Relaxed structures from a DFT study of the reaction N-H* + MgCp2 → N-Mg(C5H5)* + CpH (first ligand exchange) on AlN(10-10), with one NH2 on each top Al and one H on each top N

They can include metastable forms and reference structures, such as a clean host or a free molecule. Learned potentials proposed many of the starting structures, and made any amorphous part.

A slab (Al48C5H40MgN60), relaxed in r2SCAN+rVV10 with the first 72 atoms held:
154
Lattice="10.556 0 0 -4.6852 8.7729 0 0 0 32.5" pbc="T T F"
H 1.182 0.505 6
H 3.919 1.971 6
H 6.657 3.428 6
H -1.161 4.895 6
H 1.577 6.352 6
H 4.315 7.818 6
H 2.739 0.37 6.476
H 5.476 1.83 6.475
H 8.215 3.294 6.476
H 0.396 4.754 6.476
H 3.135 6.218 6.476
H 5.872 7.679 6.476
N 1.778 0.233 6.77
N 4.515 1.695 6.77
N 7.253 3.156 6.771
N -0.566 4.62 6.77
N 2.173 6.081 6.771
N 4.91 7.544 6.77
H 8.093 1.277 7.665
H 0.274 2.738 7.665
H 3.012 4.201 7.665
H 5.75 5.662 7.665
H -2.068 7.125 7.665
H 0.67 8.586 7.665
Al 1.391 0.721 8.49
Al 4.128 2.183 8.49
Al 6.866 3.645 8.49
Al -0.952 5.107 8.49
Al 1.786 6.569 8.49
Al 4.524 8.031 8.49
N 8.298 0.921 8.607
N 0.48 2.384 8.607
N 3.218 3.846 8.607
N 5.956 5.308 8.607
N -1.863 6.77 8.607
N 0.875 8.232 8.607
N 3.023 0.95 9.423
N 5.761 2.412 9.423
N -2.057 3.875 9.423
N 0.681 5.337 9.423
N 3.418 6.799 9.423
N -4.4 8.261 9.423
Al 6.633 0.752 9.457
Al 9.371 2.214 9.457
Al 1.553 3.676 9.457
Al 4.29 5.138 9.457
Al 7.028 6.6 9.457
Al -0.79 8.062 9.457
Al 0.003 0.001 11.213
N 6.924 0.212 11.232
Al 2.741 1.463 11.213
N -0.894 1.674 11.232
Al 5.479 2.925 11.213
N 1.843 3.136 11.232
Al -2.339 4.387 11.213
N 4.581 4.598 11.232
Al 0.398 5.849 11.213
N -3.237 6.06 11.232
Al 3.136 7.311 11.213
N -0.499 7.522 11.232
Al 5.278 0.001 12.131
N 1.648 0.213 12.116
Al 8.016 1.463 12.131
N 4.386 1.676 12.116
Al 0.198 2.925 12.131
N 7.124 3.138 12.116
Al 2.936 4.387 12.131
N -0.694 4.6 12.116
Al 5.673 5.849 12.131
N 2.043 6.062 12.116
Al -2.145 7.311 12.131
N 4.781 7.524 12.116
Al 1.369 0.733 13.905
N 8.297 0.943 13.917
Al 4.11 2.191 13.908
N 0.473 2.407 13.919
Al 6.846 3.66 13.904
N 3.214 3.867 13.922
Al -0.97 5.118 13.907
N 5.952 5.333 13.92
Al 1.765 6.58 13.907
N -1.868 6.789 13.919
Al 4.502 8.04 13.907
N 0.871 8.254 13.92
Al 6.649 0.738 14.812
N 3.008 0.942 14.795
Al -1.17 2.194 14.82
N 5.762 2.414 14.797
Al 1.568 3.651 14.821
N -2.064 3.868 14.808
Al 4.309 5.115 14.822
N 0.677 5.329 14.812
Al -3.512 6.579 14.823
N 3.41 6.788 14.81
Al -0.781 8.045 14.814
N 6.148 8.252 14.805
Al -0.004 0.027 16.575
N 6.936 0.211 16.599
Al 2.768 1.494 16.59
N -0.891 1.68 16.612
Al 5.428 2.921 16.588
N 1.838 3.137 16.611
Al -2.354 4.409 16.579
N 4.588 4.609 16.615
Al 0.384 5.863 16.59
N -3.236 6.062 16.62
Al 3.124 7.326 16.586
N -0.5 7.515 16.603
Al 5.259 0.042 17.449
N 1.663 0.201 17.419
N 4.386 1.677 17.425
N 7.12 3.118 17.428
N -0.694 4.574 17.439
N 4.793 7.511 17.436
Al 8.032 1.439 17.53
Al 0.213 2.909 17.545
Al 2.96 4.33 17.533
Al 5.682 5.841 17.543
N 2.059 6.025 17.454
Al -2.13 7.3 17.543
H 1.432 0.516 18.368
H 7.005 3.397 18.402
H -0.867 4.967 18.375
H 1.886 6.358 18.406
H 4.563 7.878 18.369
N 8.344 0.955 19.261
N 0.513 2.413 19.282
N 3.326 3.803 19.287
N 5.8 5.491 19.338
N -1.851 6.771 19.274
N 0.706 8.623 19.286
Mg 4.331 1.814 19.536
H 9.297 1.086 19.586
H 4.1 4.414 19.585
H -2.649 6.265 19.644
H 1.443 2.417 19.675
H 1.622 8.665 19.719
H 6.292 4.759 19.83
H 0.225 7.871 19.763
H 7.731 1.167 20.04
H -0.116 2.704 20.019
H 2.585 3.976 19.959
H 5.649 6.242 19.999
H -1.592 7.433 19.997
H 5.021 3.526 21.61
H 2.709 2.148 21.741
C 4.938 2.45 21.698
C 3.703 1.715 21.766
C 5.971 1.568 22.086
C 4.017 0.407 22.195
H 7.016 1.832 22.179
C 5.403 0.321 22.388
H -1.385 8.388 22.37
H 1.261 8.209 22.691

A slab (Al48C5H40MgN60), relaxed in r2SCAN+rVV10 with the first 72 atoms held:
154
Lattice="10.556 0 0 -4.6852 8.7729 0 0 0 32.5" pbc="T T F"
H 1.182 0.505 6
H 3.92 1.971 6
H 6.657 3.428 6
H -1.161 4.895 6
H 1.577 6.352 6
H 4.315 7.818 6
H 2.739 0.37 6.476
H 5.476 1.83 6.475
H 8.215 3.294 6.476
H 0.396 4.754 6.476
H 3.135 6.218 6.476
H 5.872 7.679 6.476
N 1.778 0.233 6.77
N 4.515 1.695 6.77
N 7.253 3.156 6.77
N -0.566 4.62 6.77
N 2.173 6.081 6.771
N 4.91 7.544 6.77
H 8.093 1.277 7.665
H 0.274 2.738 7.665
H 3.012 4.201 7.665
H 5.75 5.662 7.665
H -2.068 7.125 7.665
H 0.67 8.586 7.665
Al 1.391 0.721 8.49
Al 4.128 2.183 8.49
Al 6.866 3.645 8.49
Al -0.952 5.107 8.49
Al 1.786 6.569 8.49
Al 4.524 8.031 8.49
N 8.298 0.921 8.608
N 0.48 2.384 8.607
N 3.218 3.846 8.607
N 5.956 5.308 8.607
N -1.863 6.77 8.607
N 0.875 8.232 8.607
N 3.023 0.95 9.423
N 5.761 2.412 9.423
N -2.057 3.875 9.423
N 0.681 5.337 9.423
N 3.418 6.799 9.423
N -4.4 8.261 9.423
Al 6.633 0.752 9.457
Al 9.371 2.214 9.457
Al 1.553 3.676 9.457
Al 4.29 5.138 9.457
Al 7.028 6.6 9.457
Al -0.79 8.062 9.457
Al 0.003 0.001 11.213
N 6.924 0.212 11.232
Al 2.741 1.463 11.213
N -0.894 1.674 11.232
Al 5.479 2.925 11.213
N 1.844 3.136 11.232
Al -2.339 4.387 11.213
N 4.581 4.598 11.232
Al 0.398 5.849 11.213
N -3.237 6.06 11.232
Al 3.136 7.311 11.213
N -0.499 7.522 11.232
Al 5.278 0.001 12.131
N 1.648 0.214 12.116
Al 8.016 1.463 12.131
N 4.386 1.676 12.116
Al 0.198 2.925 12.131
N 7.124 3.138 12.116
Al 2.936 4.387 12.131
N -0.694 4.6 12.116
Al 5.673 5.849 12.131
N 2.043 6.062 12.116
Al -2.145 7.311 12.131
N 4.781 7.524 12.116
Al 1.378 0.733 13.916
N 8.294 0.945 13.92
Al 4.106 2.192 13.913
N 0.476 2.401 13.918
Al 6.841 3.651 13.909
N 3.212 3.866 13.918
Al -0.974 5.119 13.9
N 5.955 5.33 13.917
Al 1.765 6.58 13.902
N -1.867 6.795 13.922
Al 4.506 8.046 13.902
N 0.869 8.254 13.92
Al 6.644 0.737 14.82
N 3.016 0.951 14.834
Al -1.167 2.191 14.819
N 5.748 2.407 14.812
Al 1.569 3.643 14.819
N -2.063 3.865 14.797
Al 4.31 5.115 14.809
N 0.672 5.322 14.793
Al -3.513 6.579 14.82
N 3.418 6.792 14.791
Al -0.778 8.053 14.824
N -4.404 8.254 14.81
Al -0.009 0.017 16.583
N 6.929 0.225 16.604
N -0.88 1.675 16.613
Al 5.436 2.902 16.614
N 1.851 3.124 16.614
Al 8.199 4.404 16.566
N 4.581 4.594 16.594
Al 0.375 5.885 16.556
N 7.315 6.061 16.614
Al 3.122 7.346 16.557
N -0.507 7.538 16.611
Al 2.797 1.487 16.651
N 7.138 3.112 17.409
N -0.687 4.584 17.413
N 2.047 6.053 17.363
N 4.788 7.49 17.434
N 1.653 0.192 17.452
Al 8.032 1.448 17.529
Al 0.214 2.919 17.532
Al 2.932 4.405 17.461
Al 5.678 5.813 17.531
Al -2.127 7.285 17.535
Al 5.282 0.018 17.551
N 4.404 1.684 17.583
H 1.807 6.413 18.3
H 1.487 0.45 18.425
H 6.946 3.467 18.353
H -0.903 4.943 18.351
H 4.566 7.867 18.366
N 5.989 5.18 19.235
N 1.062 8.078 19.188
N 8.379 0.928 19.254
N 0.451 2.657 19.329
N 3.101 4.036 19.273
N -1.804 6.765 19.261
H 2.025 8.243 19.466
H 9.264 1.297 19.593
Mg 4.323 2.422 19.59
H 2.167 3.763 19.6
H 6.937 5.325 19.571
H -0.855 6.87 19.601
H 0.99 1.968 19.833
H 3.384 4.807 19.866
H 7.694 1.122 19.973
H -0.148 3.122 19.998
H 5.381 5.372 20.02
H -2.432 6.982 20.023
H 0.499 8.258 20.005
H 3.649 0.019 21.278
H 6.182 0.97 21.352
C 3.947 1.042 21.467
C 5.283 1.551 21.484
C 3.091 2.08 21.897
C 5.219 2.901 21.912
H 2.018 2.008 22.009
H 6.067 3.557 22.042
C 3.873 3.216 22.17
H 3.497 4.179 22.488

A slab (Al48C5H40MgN60), relaxed in r2SCAN+rVV10 with the first 72 atoms held:
154
Lattice="10.556 0 0 -4.6852 8.7729 0 0 0 32.5" pbc="T T F"
H 1.182 0.505 6
H 3.919 1.971 6
H 6.657 3.428 6
H -1.161 4.895 6
H 1.577 6.352 6
H 4.315 7.818 6
H 2.739 0.37 6.476
H 5.476 1.83 6.475
H 8.215 3.294 6.476
H 0.396 4.754 6.476
H 3.135 6.218 6.476
H 5.872 7.679 6.476
N 1.778 0.233 6.77
N 4.515 1.695 6.77
N 7.253 3.156 6.771
N -0.566 4.62 6.77
N 2.173 6.081 6.771
N 4.91 7.544 6.77
H 8.093 1.277 7.665
H 0.274 2.738 7.665
H 3.012 4.201 7.665
H 5.75 5.662 7.665
H -2.068 7.125 7.665
H 0.67 8.586 7.665
Al 1.391 0.721 8.49
Al 4.128 2.183 8.49
Al 6.866 3.645 8.49
Al -0.952 5.107 8.49
Al 1.786 6.569 8.49
Al 4.524 8.031 8.49
N 8.298 0.921 8.607
N 0.48 2.384 8.607
N 3.218 3.846 8.607
N 5.956 5.308 8.607
N -1.863 6.77 8.607
N 0.875 8.232 8.607
N 3.023 0.95 9.423
N 5.761 2.412 9.423
N -2.057 3.875 9.423
N 0.681 5.337 9.423
N 3.418 6.799 9.423
N -4.4 8.261 9.423
Al 6.633 0.752 9.457
Al 9.371 2.214 9.457
Al 1.553 3.676 9.457
Al 4.29 5.138 9.457
Al 7.028 6.6 9.457
Al -0.79 8.062 9.457
Al 0.003 0.001 11.213
N 6.924 0.212 11.232
Al 2.741 1.463 11.213
N -0.894 1.674 11.232
Al 5.479 2.925 11.213
N 1.843 3.136 11.232
Al -2.339 4.387 11.213
N 4.581 4.598 11.232
Al 0.398 5.849 11.213
N -3.237 6.06 11.232
Al 3.136 7.311 11.213
N -0.499 7.522 11.232
Al 5.278 0.001 12.131
N 1.648 0.213 12.116
Al 8.016 1.463 12.131
N 4.386 1.676 12.116
Al 0.198 2.925 12.131
N 7.124 3.138 12.116
Al 2.936 4.387 12.131
N -0.694 4.6 12.116
Al 5.673 5.849 12.131
N 2.043 6.062 12.116
Al -2.145 7.311 12.131
N 4.781 7.524 12.116
Al 1.368 0.732 13.904
N 8.294 0.942 13.919
Al 4.109 2.196 13.905
N 0.475 2.407 13.918
Al 6.847 3.658 13.905
N 3.214 3.869 13.921
Al -0.973 5.117 13.907
N 5.951 5.331 13.92
Al 1.765 6.581 13.906
N -1.867 6.79 13.919
Al 4.504 8.041 13.908
N 0.871 8.255 13.918
Al 6.651 0.731 14.82
N 3.017 0.943 14.799
Al -1.171 2.193 14.825
N 5.758 2.407 14.803
Al 1.566 3.656 14.82
N -2.066 3.868 14.808
Al 4.307 5.119 14.824
N 0.674 5.332 14.81
Al -3.512 6.578 14.826
N 3.407 6.79 14.808
Al -0.777 8.041 14.814
N -4.405 8.252 14.802
Al -0.012 0.024 16.579
N 6.914 0.21 16.609
Al 2.722 1.487 16.57
N -0.891 1.68 16.605
Al 5.47 2.951 16.575
N 1.843 3.141 16.607
Al -2.349 4.402 16.586
N 4.589 4.603 16.615
Al 0.376 5.867 16.585
N -3.23 6.057 16.617
Al 3.129 7.336 16.585
N -0.5 7.526 16.607
N 1.663 0.195 17.42
N 4.391 1.67 17.415
N 7.135 3.108 17.433
N -0.686 4.574 17.437
N 2.046 6.045 17.442
N 4.798 7.498 17.423
Al 5.275 0.006 17.5
Al 0.211 2.901 17.549
Al 2.951 4.358 17.537
Al -2.135 7.297 17.546
Al 8.045 1.411 17.584
Al 5.688 5.84 17.553
H 4.161 2.063 18.341
H 4.553 7.938 18.332
H 1.424 0.551 18.356
H 6.995 3.364 18.411
H -0.859 4.954 18.378
H 1.92 6.306 18.422
N 8.281 0.817 19.255
N 0.571 2.382 19.256
N 3.298 3.828 19.255
N 5.879 5.488 19.332
N -1.841 6.737 19.27
N 0.702 8.398 19.338
H 1.508 2.474 19.622
H 4.146 4.282 19.59
H -2.648 6.208 19.597
H 0.272 7.499 19.556
H 9.186 1.053 19.652
H 4.79 0.289 19.831
H 6.303 4.719 19.83
H -0.08 2.501 20.019
H 2.596 3.97 19.97
H 5.614 6.19 20.009
H -1.659 7.418 19.997
Mg 2.483 8.549 20.478
H 3.805 5.846 21.232
H 1.143 5.937 21.561
C 3.255 6.648 21.701
C 1.851 6.691 21.883
C 3.809 7.813 22.289
H 4.857 8.073 22.325
C 1.535 7.884 22.571
C 2.746 8.581 22.82
H 0.548 8.199 22.88
H 7.527 0.744 23.352
